SrMg5As4 (P-3m1)

SrMg5As4 was built from SrMg5P4 (P-3m1; itself a constructed crystal) by replacing P by As.

Method
We optimised the atoms and lattice with plane-wave r2SCAN in VASP, keeping the symmetry. We then ran the hybrid HSE06 (VASP) on the result.

Computing times, on virtual CPUs of a shared AMD EPYC server
Method | k-points | One run
r2SCAN (VASP) | 7×7×2 | 4.1 min on 1 CPU
r2SCAN+rVV10 (VASP) | 7×7×2 | 9 min on 1 CPU
rMS-RPBEl (VASP) | 7×7×2 | 3.4 min on 1 CPU
B3PW91 (VASP) | 4×4×1 | 1.8 min on 2 CPUs
HSE06 (VASP) | 4×4×1 | 2.3 min on 2 CPUs
One run is the wall time to compute the 10-atom cell from scratch, at fixed geometry with those k-points, plus any analysis of its bands, orbitals and charges, which differs between methods.

For the thermal conductivity, force constants were fitted to randomly displaced supercells, with k-meshes of their own, for the phonons' Boltzmann equation with three-phonon, four-phonon and isotope scattering. The crystal is perfect, ordered and at its 0 K volume, and conduction and scattering by electrons are left out. With r2SCAN or PBEsol, half of about 90 measured crystals came within a fifth and nine in ten within a factor of 2, not counting the softest and most anharmonic, for which no value is given. Heat that tunnels between modes is added, by Wigner's formula. Where no program gave Born charges under r2SCAN, PBEsol's were used, which in eleven tests changed a value by up to 4%. Where vibrations are sensitive to thermal motion, as here, PBEsol has typically come out a sixth too low. A random alloy can conduct several times less than an ordered one, and tens of times less if its masses differ widely. A learned potential lacks long-range dipole forces, and is typically 10 to 25% from DFT.

Structure
The crystal is trigonal (P-3m1). Its primitive cell in POSCAR format:
SrMg5As4
1.0
4.3348 0 0
-2.1674 3.7541 0
0 0 14.1458
Mg As Sr
5 4 1
Direct
0 0 0.5
0.3333 0.6667 0.1974
0.6667 0.3333 0.8026
0.3333 0.6667 0.6677
0.6667 0.3333 0.3323
0.3333 0.6667 0.3903
0.6667 0.3333 0.6097
0.3333 0.6667 0.8603
0.6667 0.3333 0.1397
0 0 0

Stability
At 0 K, r2SCAN finds no imaginary vibration at the zone centre.

Properties
Method | Band gap (eV) | Formation energy (eV/atom) | Volume per atom (Å³) | Mean lattice thermal conductivity at 300 K (W/(m K))
r2SCAN | 1.48 | −0.960 | 23.02 | 2.03
HSE06 | 1.66 | n/a | n/a | n/a

In r2SCAN the gap is indirect; the valence edge is mainly As p; the conduction edge is mainly Mg s and Sr d. PBEsol in the program VASP disagrees on the band gap, giving 0.95 eV. The machine-learned potential PET-OMat-S+D3(BJ) disagrees on the mean lattice thermal conductivity at 300 K, giving 2.66 W/(m K).